Relaxed structures: amorphous Si67K17Y16 oxide

A learned potential made each cell by melting and quenching, and DFT then relaxed it at 0 K.

A cell of the glass, with its volume free (K6O62Si25Y6), relaxed in r2SCAN+rVV10:
99
Lattice="11.224 0 0 0 11.224 0 0 0 11.224" pbc="T T T"
O 9.886 0.757 0.024
O 3.25 2.423 0.048
O 2.56 6.704 0.063
Si 9.43 10.466 0.219
Si 1.424 5.605 0.326
O 0.018 6.442 0.257
Si 3.028 8.204 0.533
O 10.675 9.447 0.504
Si 6.522 4.149 0.981
Si 5.29 6.595 0.967
O 6.142 10.081 0.96
O 6.763 7.255 1.238
Si 8.197 6.483 1.252
O 7.924 4.886 1.465
O 5.281 5.078 1.529
O 4.254 7.651 1.534
O 2.051 9.023 1.473
O 6.452 2.667 1.618
O 1.342 5.013 1.81
O 8.722 10.41 1.783
Si 7.169 10.29 2.166
Y 0.129 8.51 2.252
O 8.956 7.233 2.497
K 9.986 1.592 2.556
O 4.336 1.36 2.651
Si 5.885 1.781 2.886
O 2.086 2.744 2.941
O 6.762 0.439 2.965
Si 1.598 4.273 3.211
O 7.01 9.048 3.232
K 4.412 9.608 3.256
Si 3.001 1.57 3.589
Si 7.94 7.821 3.769
O 2.323 0.158 3.851
O 0.195 4.142 4.002
O 2.594 5.24 4.004
O 11.064 9.994 3.954
O 1.656 7.833 4.061
O 5.993 2.59 4.272
O 4.281 7.283 4.407
O 7.282 6.638 4.568
Si 2.792 6.757 4.562
O 9.045 8.572 4.681
O 8.953 0.16 4.943
Si 9.782 9.974 4.935
O 3.519 2.181 5.03
O 9.874 2.537 5.144
Y 1.846 9.791 5.263
Si 4.918 2.981 5.452
Si 11.069 3.62 5.52
O 4.812 4.511 5.669
Si 9.035 1.448 5.975
Y 5.606 6.479 6.004
O 2.607 6.653 6.199
O 3.841 10.256 6.264
O 1.054 2.927 6.356
O 7.652 2.042 6.498
O 10.546 4.785 6.488
O 10.205 9.781 6.492
O 6.002 8.514 6.577
O 1.033 0.087 6.653
O 6.316 11.093 6.754
O 5.089 2.155 6.88
K 9.126 6.881 6.927
Si 5.277 9.858 7.001
Y 2.77 1.324 7.229
O 9.862 1.03 7.346
Si 6.457 1.348 7.413
O 1.043 8.448 7.436
Si 10.863 10.979 7.382
Si 2.213 7.258 7.628
Y 0.631 4.312 8.218
O 6.109 5.663 8.188
O 3.462 8.109 8.209
O 1.61 6.129 8.538
O 5.108 9.806 8.694
O 2.269 2.773 8.76
O 11.031 10.354 8.854
O 2.92 11.011 8.855
O 6.638 1.451 8.951
Si 0.451 8.857 8.972
Si 3.397 9.486 9.178
O 10.508 7.776 9.286
O 10.132 5.116 9.416
O 4.086 4.452 9.616
Si 5.521 5.194 9.576
K 8.748 2.555 9.724
O 1.771 8.941 9.878
Si 2.917 3.416 10.126
Si 10.182 6.48 10.222
Y 6.431 8.959 10.363
O 8.328 9.805 10.433
O 1.568 4.372 10.524
O 5.358 6.586 10.539
O 6.497 4.227 10.579
O 3.974 9.094 10.723
K 5.072 0.863 10.795
O 8.779 6.798 11.01
K 1.372 0.314 11.096

A cell of the glass, with its volume free (K6O62Si25Y6), relaxed in r2SCAN+rVV10:
99
Lattice="11.2981 0 0 0 11.2981 0 0 0 11.2981" pbc="T T T"
O 10.614 1.736 0.021
Si 4.362 5.218 0.075
O 1.9 2.075 0.21
O 2.941 4.489 0.498
Si 0.696 1.052 0.691
K 9.721 9.271 0.734
O 9.34 4.047 0.765
K 1.278 6.653 0.753
O 5.416 5.441 1.247
O 4.721 0.391 2.299
O 0.345 0.948 2.256
O 7.204 1.534 2.3
Si 9.535 4.384 2.325
O 3.203 9.389 2.283
O 10.676 5.567 2.471
O 5.85 9.352 2.738
O 2.823 6.404 2.833
Si 5.712 1.553 2.912
O 8.097 4.773 2.944
Si 4.438 10.187 2.868
O 8.399 10.279 2.893
O 5.039 3.008 3
Y 9.186 0.947 3.177
O 10.027 3.096 3.177
Y 5.857 4.984 3.319
O 0.235 7.919 3.426
O 7.894 7.812 3.507
Si 7.269 9.347 3.521
O 2.216 3.657 3.632
Si 11.15 6.424 3.818
Si 2.557 5.219 3.887
Y 2.359 8.262 3.939
Y 0.82 2.153 4.222
O 5.746 1.072 4.531
O 4.039 10.163 4.515
O 1.118 5.752 4.607
O 4.008 5.08 4.678
O 9.807 6.229 4.764
O 10.63 0.484 4.915
O 2.731 1.139 4.942
Si 8.389 7.069 4.885
O 8.326 1.753 5.07
Y 8.652 4.054 5.075
O 6.883 9.674 5.086
O 7.304 5.941 5.227
O 6.447 3.405 5.352
Si 6.794 1.82 5.528
Y 4.023 3.085 5.472
O 10.766 3.323 5.639
Si 3.27 11.087 5.61
O 3.177 7.404 5.793
O 8.713 8.171 6.033
O 2.051 10.12 6.123
Si 10.124 0.132 6.408
Si 7.814 9.473 6.407
O 8.617 10.852 6.601
O 2.221 3.051 6.741
O 4.09 0.155 6.988
O 6.438 1.246 7.002
O 10.925 10.167 7.006
Si 10.449 3.015 7.174
Si 2.453 7.117 7.174
O 1.044 7.957 7.219
O 8.938 3.705 7.326
K 5.777 6.502 7.27
Si 1.054 9.557 7.308
O 10.399 1.401 7.431
O 4.754 4.042 7.457
O 2.056 5.608 7.577
O 6.953 9.084 7.713
Si 1.771 4.073 7.881
Si 5.269 0.697 7.972
O 0.18 3.76 8.166
O 3.411 7.67 8.385
K 2.042 1.171 8.729
Si 5.271 3.443 8.827
Si 8.201 4.089 8.794
O 1.505 10.072 8.77
O 4.674 1.884 8.921
O 6.886 3.129 8.938
O 7.889 5.599 8.995
O 5.778 10.923 9.044
Si 6.597 9.51 9.268
O 2.385 3.665 9.369
O 9.32 3.278 9.704
O 5.48 8.401 9.753
Si 3.913 8.002 9.886
O 4.978 4.309 10.172
O 7.748 9.64 10.32
Si 1.428 9.593 10.363
O 3.01 9.15 10.58
O 0.378 8.487 10.672
O 3.858 6.65 10.769
K 7.282 1.075 10.891
Si 1.935 3.589 10.927
Si 10.274 3.303 10.978
O 0.388 4.131 11.002
K 7.37 6.812 11.157
O 1.067 10.989 11.193

A cell of the glass, with its volume free (K6O62Si25Y6), relaxed in r2SCAN+rVV10:
99
Lattice="11.4009 0 0 0 11.4009 0 0 0 11.4009" pbc="T T T"
O 2.796 3.858 0.028
O 6.924 0.869 0.214
O 0.297 1.59 0.611
Y 2.726 1.612 0.702
Si 7.269 4.855 0.786
O 4.876 2.443 1.076
O 7.342 3.288 1.23
O 9.307 0.424 1.303
Si 6.39 1.959 1.299
O 5.932 5.606 1.268
O 8.628 5.585 1.282
Si 10.801 0.855 1.736
Y 4.014 4.651 1.72
O 11.168 6.093 1.675
O 2.496 6.139 2.034
O 0.216 10.844 2.021
O 0.965 8.331 2.199
Si 9.778 5.66 2.414
Si 1.087 6.694 2.474
O 6.69 1.179 2.707
K 7.816 10.027 2.655
O 2.751 1.918 2.877
Si 0.293 9.564 3.004
O 10.603 1.69 3.112
O 9.92 4.228 3.136
O 9.268 6.77 3.458
O 10.193 9.19 3.478
O 4.601 4.298 3.763
Si 10.754 3.101 3.902
O 0.937 3.465 3.943
O 0.717 6.389 4.032
O 5.358 10.795 4.087
Si 6.21 0.799 4.176
Si 2.019 2.297 4.229
K 6.277 6.54 4.191
O 1.218 9.919 4.272
Si 9.44 8.054 4.454
O 5.317 1.931 4.812
O 8.033 8.576 4.909
O 1.245 1.055 4.978
Si 4.569 3.352 5.017
O 4.138 8.624 5.036
O 7.514 0.483 5.098
Si 4.541 10.155 5.339
O 3.037 2.852 5.449
O 10.305 2.963 5.444
Si 1.591 10.944 5.432
O 7.681 5.017 5.631
Si 0.493 6.815 5.579
O 10.52 7.718 5.642
O 3.206 11.024 5.664
O 1.768 7.767 5.925
O 4.007 6.226 6.123
Si 3.356 7.669 6.131
O 5.28 3.922 6.376
Si 7.982 0.996 6.571
Si 6.959 4.041 6.584
O 0.367 5.632 6.636
O 7.479 2.51 6.746
O 5.452 10.222 6.662
O 9.578 0.882 6.771
O 0.939 10.528 6.846
Si 10.5 2.247 6.878
O 0.567 1.899 7.466
K 7.897 8.619 7.482
O 3.624 8.308 7.627
Y 2.794 1.846 7.699
O 7.285 0.121 7.774
O 4.854 1.239 7.796
Si 5.663 11.277 7.884
O 9.908 3.172 8.096
Y 4.493 5.539 8.088
O 6.804 4.568 8.151
Y 10.699 5.156 8.364
Si 1.17 10.302 8.444
O 3.18 3.84 8.664
O 2.706 10.944 8.72
O 1.283 8.694 8.819
O 8.867 6.26 8.85
Si 2.775 7.993 9.007
O 6.171 6.799 9.078
Si 7.384 5.743 9.178
O 2.836 6.441 9.277
O 5.293 10.543 9.292
O 0.115 10.995 9.388
K 6.973 2.37 9.483
Y 11.11 1.737 9.768
O 0.63 4.144 9.757
O 2.049 1.99 9.873
Si 3.776 10.483 9.935
Si 2.165 3.665 9.958
O 9.115 1.06 10.192
O 3.501 8.887 10.173
O 7.364 4.871 10.561
K 6.093 8.434 11.119
K 10.737 9.004 11.091
O 8.243 9.977 11.191
Si 8.413 0.152 11.316
O 3.622 11.268 11.287

A cell of the glass, with its volume free (K7O61Si25Y5), relaxed in r2SCAN+rVV10:
98
Lattice="11.4173 0 0 0 11.4173 0 0 0 11.4173" pbc="T T T"
Y 0.646 8.986 0.058
O 1.678 6.99 0.277
O 7.163 0.443 0.376
O 9.649 6.487 0.622
O 7.345 5.008 0.838
O 9.366 1.52 1.335
O 5.25 8.925 1.496
Y 3.736 10.417 1.493
O 0.924 10.967 1.553
O 6.794 2.601 1.718
Si 6.485 1.006 1.766
O 10.631 9.07 1.805
Si 1.81 6.802 1.869
O 7.656 7.89 1.901
Si 6.644 4.167 2.015
O 4.995 0.673 2.158
O 5.022 4.396 2.162
O 2.236 8.361 2.321
O 2.958 5.819 2.511
Si 6.217 8.166 2.519
O 0.464 6.356 2.611
Y 9.676 7.239 2.618
Si 11.313 10.316 2.591
O 7.541 0.408 2.897
Si 9.068 0.981 2.869
O 5.394 6.809 2.97
Si 4.426 5.565 3.156
O 10.195 11.31 3.221
O 7.174 4.567 3.486
O 3.26 10.274 3.699
O 9.686 5.044 3.804
Si 2.179 9.117 3.806
O 0.668 9.745 3.915
K 3.775 2.159 3.995
O 6.399 8.899 4.001
O 9.13 2.029 4.125
Y 0.309 5.257 4.541
Si 8.247 5.278 4.46
O 8.079 6.933 4.454
O 4.298 5.062 4.703
O 1.506 3.274 4.93
O 10.78 7.171 5.009
O 2.292 7.974 4.961
K 5.814 11.242 5.042
K 1.137 0.55 5.187
Si 7.005 7.987 5.206
Si 8.995 1.532 5.678
O 8.662 11.366 5.703
O 5.734 3.11 5.762
O 7.993 4.765 5.971
Si 4.691 4.346 6.139
O 6.107 7.108 6.129
O 3.58 0.716 6.162
O 7.76 9.043 6.219
O 10.366 9.404 6.328
O 10.457 1.728 6.357
Si 1.718 3.658 6.494
Si 10.658 7.771 6.492
O 7.876 2.237 6.557
Si 2.164 8.28 6.575
Si 8.935 10.058 6.625
O 0.815 4.97 6.704
Si 7.022 3.657 6.773
O 3.305 3.912 6.834
O 2.205 9.904 6.758
O 0.762 7.739 7.171
O 4.755 9.911 7.233
Si 3.439 10.953 7.171
O 5.767 4.834 7.294
O 3.455 7.572 7.264
O 9.56 7.088 7.459
O 1.198 2.471 7.569
Si 11.099 1.977 7.821
Y 7.414 6.5 7.931
Si 4.588 8.479 8.048
O 8.926 10.495 8.209
O 7.706 3.939 8.348
O 10.258 3.091 8.63
O 11.081 0.595 8.69
O 5.901 7.852 8.658
O 3.148 11.377 8.742
K 0.046 5.943 9.124
Si 10.16 10.752 9.261
Si 8.85 3.437 9.38
O 3.734 8.876 9.41
O 11.032 9.495 9.665
Si 3.559 10.392 9.984
O 8.379 2.165 10.248
O 7.61 6.592 10.17
O 9.253 4.598 10.397
O 9.489 11.287 10.67
K 7.074 9.301 10.796
K 1.268 1.247 10.858
O 4.732 10.904 10.914
K 4.882 6.751 10.989
O 2.316 10.25 11.026
Si 8.452 5.779 11.259
Si 8.608 1.035 11.363

A cell of the glass, with its volume free (K7O64Si25Y7), relaxed in r2SCAN+rVV10:
103
Lattice="11.5071 0 0 0 11.5071 0 0 0 11.5071" pbc="T T T"
O 5.836 2.222 0.029
O 10.064 5.135 0.079
O 1.61 7.741 0.122
O 3.653 9.926 0.257
Si 9.616 3.681 0.476
O 1.095 10.497 0.548
Y 6.844 7.472 0.591
Si 0.597 8.839 0.684
Si 2.707 11.124 0.84
O 8.095 3.311 0.866
O 8.777 7.635 1.249
Si 6.592 2.864 1.303
K 8.076 11.184 1.297
O 5.826 4.305 1.489
K 2.239 5.511 1.663
O 10.473 3.26 1.814
O 5.136 6.635 2.137
O 11.491 8.532 2.085
O 2.754 11.109 2.462
O 6.573 1.894 2.562
O 3.46 8.611 2.741
Si 5.802 5.233 2.786
O 6.122 8.901 3.022
O 9.285 1.258 3.16
Si 9.894 2.719 3.227
Si 4.824 7.9 3.23
Y 9.714 8.021 3.233
O 7.256 5.746 3.301
O 8.508 9.837 3.498
Si 3.011 9.95 3.613
O 8.682 3.618 3.938
O 5.151 4.342 3.923
O 11.148 2.858 4.252
Si 8.394 5.177 4.345
O 9.672 6.092 4.251
Si 7.14 9.487 4.279
O 1.557 9.601 4.265
K 11.157 11.429 4.35
Y 7.427 1.355 4.521
O 4.717 7.136 4.592
O 4.063 10.233 4.744
O 2.886 4.848 4.838
O 1.236 6.951 4.837
O 6.635 10.806 5.109
O 10.821 8.741 5.224
Si 4.345 4.228 5.321
O 7.368 8.246 5.295
Si 0.892 8.519 5.282
O 1.737 2.079 5.422
Si 0.442 3.005 5.631
O 4.155 2.669 5.688
Si 1.818 5.689 5.683
O 7.747 5.2 5.887
O 9.119 0.966 5.996
O 0.636 4.592 6.008
O 6.776 2.719 6.093
Y 5.895 6.977 6.346
Si 2.956 1.97 6.522
O 4.968 5.046 6.526
K 10.326 6.49 6.845
O 1.551 8.7 6.778
Y 4.848 10.438 6.787
O 3.301 0.452 6.934
O 11.216 2.346 6.908
Si 7.476 3.871 6.909
K 8.976 10.014 6.93
Si 9.672 1.901 7.148
O 2.368 6.261 7.094
O 4.182 8.285 7.12
O 8.966 3.352 7.356
Si 2.701 7.818 7.564
O 2.538 2.665 7.928
O 6.601 9.631 8.072
O 6.901 4.485 8.326
O 6.57 7.05 8.532
O 9.716 1.085 8.562
O 8.979 6.06 8.919
O 3.982 10.423 9.115
Y 2.9 0.847 9.205
O 5.156 1.459 9.152
K 0.345 4.099 9.165
K 4.325 4.287 9.216
Si 7.443 5.762 9.201
O 2.552 7.828 9.166
Si 6.73 8.561 9.233
O 0.889 11.295 9.483
O 0.164 6.79 9.59
Si 9.357 1.291 10.114
Si 1.669 6.857 10.17
O 7.998 8.492 10.224
O 7.77 1.101 10.269
Si 6.111 1.134 10.372
O 5.496 8.608 10.398
O 2.331 5.463 10.521
Si 4.673 10.038 10.497
O 9.944 2.681 10.696
Y 9.798 7.058 10.691
Si 0.006 10.777 10.654
O 7.051 5.815 10.758
O 11.028 9.204 10.945
O 10.155 0.115 10.964
O 5.829 11.117 10.956
O 2.809 0.917 11.472

A cell of the glass, with its volume free (K6O62Si25Y6), relaxed in r2SCAN+rVV10:
99
Lattice="11.3828 0 0 0 11.3828 0 0 0 11.3828" pbc="T T T"
Si 7.133 10.245 0.072
O 1.818 10.731 0.151
Si 8.197 1.613 0.299
O 0.938 2.45 0.316
O 6.957 0.536 0.365
O 8.158 6.77 0.483
Y 2.714 8.736 0.502
O 9.78 1.252 0.64
O 0.251 6.056 0.645
O 4.006 6.817 0.606
Si 10.807 2.602 0.686
K 10.802 10.068 1.183
O 7.862 2.759 1.503
O 7.577 9.63 1.485
O 5.974 5.696 1.704
O 4.39 9.554 1.66
O 1.184 8.167 1.916
Si 4.438 6.182 2.042
Si 8.67 6.609 1.971
Si 0.341 6.8 2.14
O 10.512 3.187 2.184
O 10.114 7.253 2.294
Si 8.97 3.492 2.541
O 8.582 5.052 2.591
O 3.856 4.813 2.698
Y 5.779 3.776 2.93
K 1.66 3.448 3.033
O 7.711 7.458 3.029
Si 7.474 9.056 2.976
Si 4.58 9.033 3.133
O 4.377 7.386 3.184
O 0.797 5.827 3.288
O 6.09 9.36 3.723
O 8.727 9.81 3.661
O 5.306 1.902 3.914
O 8.705 2.82 3.995
O 3.573 9.683 4.213
O 11.069 10.656 4.385
O 2.018 0.348 4.817
O 11.112 1.883 4.756
Si 9.781 9.799 4.838
O 6.159 4.553 4.854
K 2.684 6.363 4.939
Si 0.458 0.488 5.158
K 8.309 6.009 5.211
Si 9.74 2.664 5.277
O 10.221 8.29 5.256
Si 5.523 1.275 5.357
Si 3.147 10.662 5.419
O 6.873 0.35 5.535
O 4.368 0.26 5.891
O 10.08 4.092 5.856
O 9.1 10.49 6.134
Si 5.724 4.086 6.318
O 8.966 1.729 6.376
Si 8.133 0.359 6.513
O 5.731 2.452 6.506
Si 10.906 7.835 6.649
O 2.721 9.741 6.649
O 4.266 4.609 6.719
O 0.782 6.884 6.722
O 0.285 0.353 6.751
O 6.819 4.726 7.358
O 9.741 6.94 7.435
O 1.845 4.181 7.459
Y 11.228 4.855 7.524
O 11.304 9.167 7.498
Si 3.237 4.92 7.978
Si 0.058 10.74 7.967
O 3.288 6.533 8.095
K 5.343 9.903 8.058
O 7.672 11.377 8.068
Y 2.203 8.352 8.3
O 8.642 8.98 8.537
O 10.836 2.784 8.805
O 8.869 4.436 8.848
Si 7.353 5.074 8.84
O 10.138 11.196 8.769
Si 9.078 7.466 8.869
O 7.64 6.708 8.966
Si 8.718 10.516 9.017
O 1.256 10.659 8.968
O 3.525 4.098 9.34
K 5.357 2.267 9.528
O 0.515 5.249 9.575
O 2.916 1.134 9.718
Y 1.687 2.995 9.67
Si 9.539 3.189 9.661
O 3.385 9.702 9.744
O 10.172 7.228 9.998
O 8.276 2.177 10.121
O 6.385 4.801 10.054
Si 2.431 11.024 10.087
O 1.313 7.745 10.237
Si 0.257 6.539 10.495
O 6.236 9.227 10.632
O 8.538 10.493 10.604
O 10.012 3.685 11.135
Y 6.171 6.788 11.116
